Relaxed structures: amorphous Sn49Al22W19Zn10 oxide

A learned potential made each cell by melting and quenching, and DFT then relaxed it at 0 K.

A cell of the glass, with its volume free (Al8O67Sn17W6Zn3), relaxed in r2SCAN+rVV10:
101
Lattice="10.7552 0 0 0 10.7552 0 0 0 10.7552" pbc="T T T"
O 3.218 1.267 0.388
Zn 0.656 4.971 0.393
O 6.545 0.694 0.483
O 9.068 6.749 0.472
Sn 5.826 5.852 0.747
O 8.977 2.02 0.781
Sn 3.41 3.204 0.886
O 1.098 6.79 0.938
O 8.926 9.763 1.081
Sn 10.369 8.201 1.227
Zn 7.037 2.542 1.415
Sn 10.282 0.693 1.472
O 7.205 4.566 1.51
Sn 6.944 9.777 1.507
Sn 2.877 10.254 1.491
Al 8.881 5.226 1.573
O 6.56 7.553 1.74
O 0.827 9.908 1.7
O 1.014 1.956 1.992
O 4.204 6.228 1.958
O 4.957 9.718 2.001
O 2.348 4.418 2.115
Al 2.381 6.449 2.131
O 2.838 8.314 2.228
O 10.521 4.869 2.331
O 4.819 2.815 2.366
Sn 4.647 7.959 3.049
O 8.553 6.067 3.122
O 2.964 0.283 3.333
Sn 0.879 3.39 3.301
O 10.141 8.093 3.285
O 9.445 0.299 3.399
O 7.406 9.187 3.385
O 7.107 2.015 3.499
O 9.645 2.814 3.469
Al 7.402 7.324 3.492
O 1.627 6.451 3.718
W 4.316 3.07 4.13
Sn 10.333 6.09 4.17
O 5.892 6.77 4.18
O 2.6 2.618 4.338
W 8.592 1.766 4.434
O 4.332 4.766 4.596
Sn 9.146 9.36 4.577
W 2.001 0.176 4.883
O 3.793 7.879 4.891
O 0.499 4.292 5.049
O 1.52 9.221 5.011
O 0.532 1.14 5.071
O 8.133 7.673 5.134
Al 2.037 7.434 5.157
O 5.131 2.217 5.408
O 8.333 0.229 5.635
O 9.092 5.362 5.709
O 0.368 7.065 5.77
Sn 4.783 6.268 5.944
O 8.744 2.69 5.998
O 5.645 10.294 6.1
O 3.124 0.459 6.201
O 2.78 6.241 6.353
O 9.716 9.147 6.505
O 6.415 5.025 6.633
Sn 7.792 6.483 6.688
Sn 10.062 4.01 6.815
O 6.027 7.514 7.03
Zn 4.081 1.78 7.135
Al 10.522 7.738 7.239
Al 8.744 10.594 7.365
W 5.786 9.396 7.54
O 2.528 2.999 7.642
Sn 2.412 4.998 7.883
O 0.465 5.255 7.911
O 3.957 8.548 7.872
O 7.551 9.368 7.894
O 10.406 0.043 7.99
O 4.389 5.262 7.998
O 1.232 8.495 7.983
O 9.128 6.974 8.168
O 8.501 4.369 8.293
O 5.365 2.327 8.367
O 10.544 2.64 8.358
O 2.271 0.347 8.6
O 8.047 1.063 8.601
Sn 6.009 4.23 8.652
O 5.411 10.532 8.924
W 0.821 9.996 9.031
Sn 1.557 2.109 9.196
O 2.408 6.422 9.409
W 3.373 7.908 9.446
Al 6.4 1.225 9.456
Sn 8.935 2.701 9.611
Al 8.745 5.837 9.589
O 6.897 5.817 9.702
O 6.968 2.934 10.051
O 10.59 8.926 10.097
O 0.452 0.794 10.334
O 1.942 3.747 10.255
O 4.826 7.532 10.345
O 2.553 9.262 10.355
O 4.729 4.351 10.628
O 9.551 4.489 10.605

A cell of the glass, with its volume free (Al6O66Sn16W7Zn4), relaxed in r2SCAN+rVV10:
99
Lattice="10.8684 0 0 0 10.8684 0 0 0 10.8684" pbc="T T T"
O 6.86 0.884 0.044
O 10.192 1.722 0.374
O 7.407 6.971 0.371
O 10.182 7.531 0.518
O 10.171 4.424 0.561
W 1.173 7.407 0.641
Al 6.455 2.528 0.728
Sn 0.909 3.012 0.839
O 7.296 4.148 0.821
O 1.381 9.279 1.02
Sn 0.119 10.814 0.957
O 9.155 10.033 1.066
O 1.909 1.159 1.252
O 2.423 4.191 1.372
O 4.202 8.807 1.406
O 4.872 5.286 1.517
Sn 3.613 10.802 1.558
O 4.86 2.58 1.762
Sn 7.469 0.007 1.86
Sn 8.75 7.681 1.855
Sn 8.868 3.972 2.031
O 7.641 2.156 2.113
W 3.942 3.997 2.345
O 5.467 10.851 2.324
O 1.358 6.821 2.355
O 7.299 8.875 2.406
O 10.796 3.103 2.606
O 8.825 5.884 2.816
Zn 5.427 8.797 2.823
O 0.105 0.456 3.153
O 10.182 8.406 3.152
O 2.919 10.322 3.41
O 2.456 2.727 3.49
O 8.21 0.356 3.689
W 0.84 2.041 3.919
Al 0.532 7.388 3.855
O 8.431 3.702 3.991
O 4.265 4.508 4.049
Zn 9.617 10.035 3.984
Al 7.665 2.028 4.085
O 5.924 1.797 4.3
O 5.685 8.284 4.617
Al 8.944 5.356 4.69
O 10.696 5.994 4.708
O 1.662 8.431 4.852
W 2.493 10.109 5.138
O 10.809 2.83 5.161
O 8.673 8.825 5.222
O 1.609 0.805 5.272
O 7.536 6.362 5.272
Al 4.053 4.088 5.747
W 7.07 8.37 5.749
O 7.936 1.652 5.893
O 4.072 10.415 5.873
Sn 5.867 0.96 6.049
O 2.313 4.042 6.093
Zn 0.955 5.449 6.104
O 4.557 2.539 6.433
O 8.853 4.604 6.451
O 6.665 9.992 6.51
O 4.979 5.331 6.634
O 10.646 7.667 6.914
Sn 6.967 5.338 7
O 1.584 9.894 7.055
O 2.339 6.724 7.222
Sn 8.809 2.735 7.291
O 6.903 7.498 7.4
O 0.002 2.096 7.633
O 6.79 3.408 7.652
W 1.252 8.125 7.685
Sn 1.773 3.139 7.845
O 0.508 4.843 7.921
O 5.803 0.903 8.154
Zn 3.846 5.959 8.195
O 3.005 1.575 8.297
Sn 4.946 2.749 8.435
O 3.43 4.096 8.625
O 3.302 8.936 8.584
O 8.757 1.19 8.694
O 8.655 9.337 8.942
Sn 2.407 10.7 8.943
O 7.198 5.654 8.996
O 9.519 6.448 9.126
O 9.315 3.575 9.169
Sn 7.288 10.78 9.155
Sn 7.744 7.65 9.328
Al 10.386 1.698 9.383
O 0.838 8.226 9.391
W 10.44 5.017 9.509
O 0.614 0.212 9.718
O 0.926 3.092 9.745
O 4.922 6.645 9.664
O 6.221 9.107 9.768
O 5.533 3.351 10.24
Sn 4.364 8.531 10.268
O 1.003 5.786 10.442
O 3.781 10.671 10.445
Sn 6.115 5.378 10.676
O 2.822 7.333 10.849

A cell of the glass, with its volume free (Al8O65Sn16W6Zn3), relaxed in r2SCAN+rVV10:
98
Lattice="10.698 0 0 0 10.698 0 0 0 10.698" pbc="T T T"
O 6.729 8.029 0.29
O 9.303 8.926 0.263
Sn 9.376 1.388 0.374
O 1.548 4.884 0.514
Sn 4.689 0.429 0.715
O 2.94 9.978 0.843
O 7.666 2.295 1.017
Sn 10.509 5.539 1.034
O 8.555 5.782 0.952
O 3.397 7.61 1.003
Sn 1.652 0.897 1.105
W 7.693 9.287 1.062
O 0.223 2.222 1.357
O 3.976 4.159 1.502
Sn 4.375 6.056 1.622
O 6.226 10.442 1.776
O 3.403 1.534 1.859
O 6.369 5.838 1.873
Sn 1.739 8.425 1.909
O 8.707 0.302 2.068
O 0.062 7.191 2.202
O 0.857 10.183 2.362
O 10.079 4.218 2.558
O 7.925 8.332 2.587
O 5.518 2.174 2.848
Al 3.854 2.984 2.811
W 7.237 1.766 2.861
O 2.101 2.97 3.402
O 4.762 7.063 3.383
Zn 10.029 10.495 3.531
O 7.829 3.209 3.641
Sn 6.926 6.846 3.579
W 0.379 3.264 3.74
O 2.024 7.863 3.795
O 10.295 1.686 3.972
O 4.372 4.118 4.118
O 0.899 5.285 4.185
O 8.724 6.078 4.21
Sn 10.529 7.08 4.217
O 3.642 0.153 4.381
O 7.315 0.666 4.361
Al 3.529 7.44 4.596
O 9.743 8.962 4.681
O 6.884 8.349 4.968
O 6.29 5.658 5.27
Zn 8.246 4.513 5.382
O 3.253 6.032 5.581
O 0.383 3.421 5.689
O 4.399 8.389 5.823
Al 8.375 8.937 5.808
W 4.669 4.391 5.865
W 3.657 10.288 5.997
O 5.691 2.957 6.135
Sn 1.528 5.077 6.105
O 8.377 2.666 6.226
O 0.375 6.949 6.164
O 2.098 9.232 6.157
Sn 6.985 1.28 6.297
O 3.133 3.768 6.555
Sn 6.134 7.332 6.594
O 5.378 10.655 6.65
O 8.291 7.432 6.776
O 7.905 10.235 6.928
O 2.943 0.956 6.988
O 9.32 4.778 7.122
O 10.602 0.986 7.442
O 5.112 5.685 7.435
Sn 9.832 2.824 7.604
Sn 1.615 7.994 7.615
O 1.511 5.886 7.947
Sn 9.53 6.497 8.055
O 6.588 1.483 8.306
O 6.014 8.27 8.275
O 10.451 8.276 8.416
Sn 1.572 1.109 8.455
O 0.89 3.216 8.577
Sn 6.398 10.151 8.588
O 3.283 7.582 8.781
O 1.884 9.741 8.844
Al 4.134 6.021 8.894
O 7.832 6.541 9.18
O 3.22 4.597 9.266
O 8.83 2.438 9.424
Al 1.41 4.75 9.41
O 10.397 5.56 9.653
O 4.682 9.949 9.769
Al 6.991 2.356 9.875
Al 0.043 9.204 9.918
O 6.897 4.176 9.991
O 2.592 1.609 10.095
Al 3.088 8.861 10.061
O 7.558 10.678 10.224
O 0.158 0.269 10.254
Zn 3.801 3.232 10.414
O 5.154 6.106 10.352
O 5.341 2.068 10.523
W 7.073 5.832 10.613
O 1.27 8.229 10.678

A cell of the glass, with its volume free (Al8O67Sn17W6Zn3), relaxed in r2SCAN+rVV10:
101
Lattice="10.7718 0 0 0 10.7718 0 0 0 10.7718" pbc="T T T"
O 7.689 5.038 0.04
Sn 10.712 9.131 0.26
O 8.199 1.665 0.443
O 0.951 5.164 0.388
O 7.592 7.578 0.45
Al 1.679 6.799 0.58
O 3.242 3.768 0.73
O 4.141 0.272 0.888
W 1.477 3.579 0.928
O 5.85 3.484 1.001
O 7.02 10.033 1.362
O 10.457 2.821 1.458
O 0.13 7.587 1.472
O 1.865 9.516 1.472
O 9.98 10.712 1.464
O 5.266 6.131 1.554
O 1.877 1.475 1.814
Sn 7.332 6.071 1.921
W 2.851 0.05 2.108
O 9.205 5.58 2.205
O 2.3 6.663 2.257
Sn 8.251 0.575 2.389
O 6.429 1.514 2.467
Al 6.156 9.202 2.618
O 1.443 4.081 2.762
O 3.995 2.475 3.017
W 5.758 3.034 3.047
O 4.448 8.883 2.958
Sn 4.051 6.783 3.078
O 6.883 4.558 3.227
Sn 10.515 6.68 3.195
O 6.685 7.574 3.194
Sn 10.308 3.231 3.468
O 8.846 1.974 3.646
O 7.263 10.122 3.749
O 4.401 4.858 3.855
O 9.318 8.084 4.034
O 3.162 10.685 3.98
Sn 2.792 3.517 4.278
O 1.085 2.307 4.397
O 10.293 4.996 4.426
O 0.415 10.352 4.664
O 6.077 2.71 4.81
O 0.825 7.17 4.866
Sn 7.509 8.489 4.911
O 3.706 7.409 5.008
Al 3.967 9.255 5.055
Zn 5.974 4.953 5.251
O 2.137 4.993 5.371
Sn 1.791 0.754 5.463
Sn 10.603 8.762 5.601
O 5.667 9.133 5.651
O 3.251 2.206 5.791
O 7.061 6.67 5.834
O 7.825 4.053 5.938
Al 0.504 5.542 5.907
O 8.262 1.134 6.317
O 8.739 9.103 6.347
O 2.824 9.931 6.354
O 0.029 3.753 6.548
Al 8.333 5.617 6.542
Sn 3.307 6.096 6.603
W 7.177 2.399 6.657
O 4.631 4.579 6.73
O 9.89 6.339 6.798
O 5.581 1.618 7.065
Zn 5.908 7.973 7.185
O 1.104 1.189 7.332
O 1.495 6.313 7.37
O 0.348 8.973 7.579
Sn 3.958 2.628 7.698
O 4.189 7.428 7.771
O 7.618 5.41 8.113
W 0.47 3.21 8.184
O 2.296 3.615 8.167
Zn 9.157 9.003 8.186
Sn 1.852 10.301 8.259
O 7.495 2.785 8.421
Al 0.159 6.606 8.538
O 7.168 8.237 8.61
O 3.458 0.909 8.776
O 9.896 2.104 8.813
O 10.75 4.78 8.913
O 9.318 7.077 9.246
O 4.992 3.408 9.355
O 3.083 9.263 9.408
Al 4.127 7.721 9.531
O 5.655 6.372 9.646
W 7.618 6.382 9.606
O 6.06 0.462 9.73
O 0.911 7.639 9.917
O 9.028 9.828 9.926
Al 4.332 10.553 9.907
O 0.699 10.673 9.984
Sn 6.599 2.367 10.189
O 1.089 2.538 10.215
Sn 7.07 9.446 10.276
O 3.24 6.461 10.434
O 5.159 8.933 10.351
Sn 10.143 1.365 10.671
Sn 4.674 4.945 10.735

A cell of the glass, with its volume free (Al6O66Sn16W7Zn4), relaxed in r2SCAN+rVV10:
99
Lattice="10.9132 0 0 0 10.9132 0 0 0 10.9132" pbc="T T T"
Zn 10.628 0.965 0.102
O 0.006 2.8 0.448
Al 3.077 8.041 0.389
O 8.297 4.283 0.486
Zn 5.531 1.146 0.623
O 0.554 8.299 0.551
O 9.855 6.168 0.726
O 7.682 1.625 0.822
Al 4.915 4.168 0.988
W 6.226 8.582 1.02
Sn 1.779 3.436 1.107
O 3.008 9.616 1.248
O 5.831 10.289 1.25
Sn 7.953 6.028 1.434
O 8.11 8.385 1.364
Sn 9.972 9.228 1.461
Sn 0.781 6.503 1.621
O 2.665 6.919 1.638
O 0.511 10.839 1.737
O 2.375 1.586 1.847
O 3.499 3.947 2.026
O 6.108 5.088 1.983
O 5.423 2.323 2.317
O 0.773 4.624 2.461
O 5.676 7.811 2.469
W 2.196 10.59 2.493
Sn 7.389 2.085 2.743
O 9.156 10.534 2.673
O 10.453 7.648 2.889
Sn 3.714 2.341 3.351
O 7.882 6.397 3.413
O 3.59 0.312 3.487
O 6.94 0.351 3.667
O 9.114 2.112 3.803
O 1.591 9.532 3.86
Sn 6.094 5.463 3.968
O 7.135 3.703 4.06
O 1.975 3.003 4.218
Al 0.651 4.25 4.24
O 9.866 4.907 4.344
W 8.52 10.568 4.355
O 4.141 5.508 4.503
Sn 9.493 7.035 4.584
O 8.256 8.828 4.651
Al 8.771 3.558 4.767
O 1.452 5.799 4.765
O 10.14 10.685 5.247
O 4.033 2.383 5.317
O 1.678 0.741 5.789
O 7.863 0.88 5.843
W 2.897 5.91 5.801
O 10.886 7.927 5.822
Sn 0.897 9.726 5.762
O 0.437 3.322 5.859
O 6.37 5.789 5.854
O 3.244 7.663 6.106
W 2.34 2.386 6.171
O 9.176 6.433 6.521
O 8.589 3.641 6.553
O 2.862 4.306 6.69
Sn 7.645 5.38 7.248
O 6.107 10.696 7.326
O 3.528 1.634 7.495
O 1.569 6.476 7.482
Al 10.732 6.779 7.455
W 8.184 0.493 7.559
Sn 10.335 3.216 7.597
O 1.543 9.322 7.618
O 9.825 1.208 7.679
O 8.6 9.715 7.681
Al 2.807 7.809 7.94
O 1.305 2.549 7.998
O 6.99 7.062 8.225
O 4.257 8.957 8.188
O 3.913 6.29 8.305
O 10.304 5.141 8.439
O 10.228 7.856 8.801
W 5.389 10.127 8.815
O 7.25 1.3 8.941
O 6.777 4.527 8.859
Zn 8.322 8.255 8.965
Sn 2.628 1.482 9.217
O 9.299 3.034 9.371
Zn 2.788 5.066 9.456
Sn 5.573 6.274 9.45
Sn 0.599 9.221 9.55
O 2.31 8.093 9.699
O 4.413 0.423 9.836
O 6.756 9.394 9.761
O 1.309 0.208 9.917
Sn 7.405 2.947 10.128
O 2.794 3.116 10.28
Sn 10.178 4.525 10.451
O 9.837 10.145 10.512
O 5.525 2.948 10.746
O 4.368 5.347 10.712
O 1.221 5.161 10.799
O 4.775 8.088 10.76
O 6.921 6.879 10.876

A cell of the glass, with its volume free (Al8O65Sn16W6Zn3), relaxed in r2SCAN+rVV10:
98
Lattice="10.8286 0 0 0 10.8286 0 0 0 10.8286" pbc="T T T"
O 4.202 3.36 0.014
O 6.793 2.47 0.105
O 9.767 2.863 0.076
O 7.268 7.598 0.123
O 1.666 7.744 0.103
O 3.684 10.103 0.067
Sn 4.023 1.255 0.368
Al 0.601 2.142 0.408
O 10.079 5.591 0.431
Sn 1.222 5.75 0.472
W 5.824 6.811 0.811
O 8.613 10.075 0.867
O 2.284 1.696 1.126
O 4.421 7.817 1.22
O 0.699 9.937 1.193
Al 7.017 0.05 1.328
Sn 2.627 9.035 1.387
O 6.123 4.959 1.451
O 5.477 0.96 1.689
O 2.508 5.283 1.823
O 0.161 1.669 2.157
O 8.146 1.154 2.297
Sn 9.89 10.792 2.258
O 6.577 6.994 2.654
O 3.159 10.485 2.677
O 6.561 9.787 2.83
O 2.329 7.976 3.037
O 7.801 3.626 3.124
Sn 1.929 1.338 3.247
O 9.489 9.182 3.406
Sn 4.982 0.148 3.53
Sn 2.678 6.021 3.633
O 3.849 1.843 3.717
Sn 6.57 5.193 3.697
Sn 7.687 8.351 3.72
O 4.501 5.132 3.753
W 8.071 2.075 4.063
O 9.581 0.852 4.224
O 0.812 5.602 4.203
O 1.167 10.651 4.365
O 6.519 1.28 4.457
Zn 4.502 3.368 4.663
O 7.86 6.487 4.677
Sn 2.402 9.033 4.83
O 1.557 2.59 4.89
O 4.415 9.632 4.872
O 6.235 4.01 5.315
O 2.786 7.025 5.398
O 0.472 8.475 5.376
Sn 9.97 10.034 5.47
O 8.572 2.876 5.616
O 8.165 8.884 5.627
Sn 0.762 6.516 5.972
O 6.03 7.46 6.31
O 3.835 3.073 6.385
O 8.596 0.47 6.595
W 1.924 2.963 6.64
O 9.662 6.788 6.607
O 1.585 4.707 6.69
W 7.741 7.076 6.689
Zn 4.779 8.868 6.754
O 2.806 9.16 6.848
O 2.776 1 7.099
Sn 7.166 3.449 7.057
O 6.088 1.72 7.217
O 0.125 10.568 7.206
O 7.531 5.396 7.285
Al 7.109 0.298 7.546
O 0.414 2.406 7.505
Al 1.863 10.433 7.583
Al 4.257 1.911 7.772
O 1.089 7.194 7.862
O 5.9 9.961 7.907
Sn 9.8 1.209 8.2
O 7.936 7.97 8.289
O 2.922 2.964 8.521
O 8.667 2.976 8.479
Zn 10.116 7.194 8.558
O 5.823 3.775 8.69
O 10.281 5.168 8.704
O 8.201 0.201 9.008
Sn 2.561 7.708 9.002
O 4.388 8.302 8.974
O 1.764 9.657 9.171
O 4.555 0.932 9.292
Al 4.952 9.939 9.488
O 2.553 5.725 9.703
O 10.001 8.734 9.737
Al 2.818 4.005 9.839
Sn 8.063 9.223 9.935
O 0.12 0.828 9.969
W 9.368 4.348 9.979
O 7.684 4.949 10.127
O 5.199 5.868 10.244
Al 0.405 9.89 10.259
W 6.003 3.937 10.49
O 6.333 10.051 10.642
O 1.291 3.726 10.681
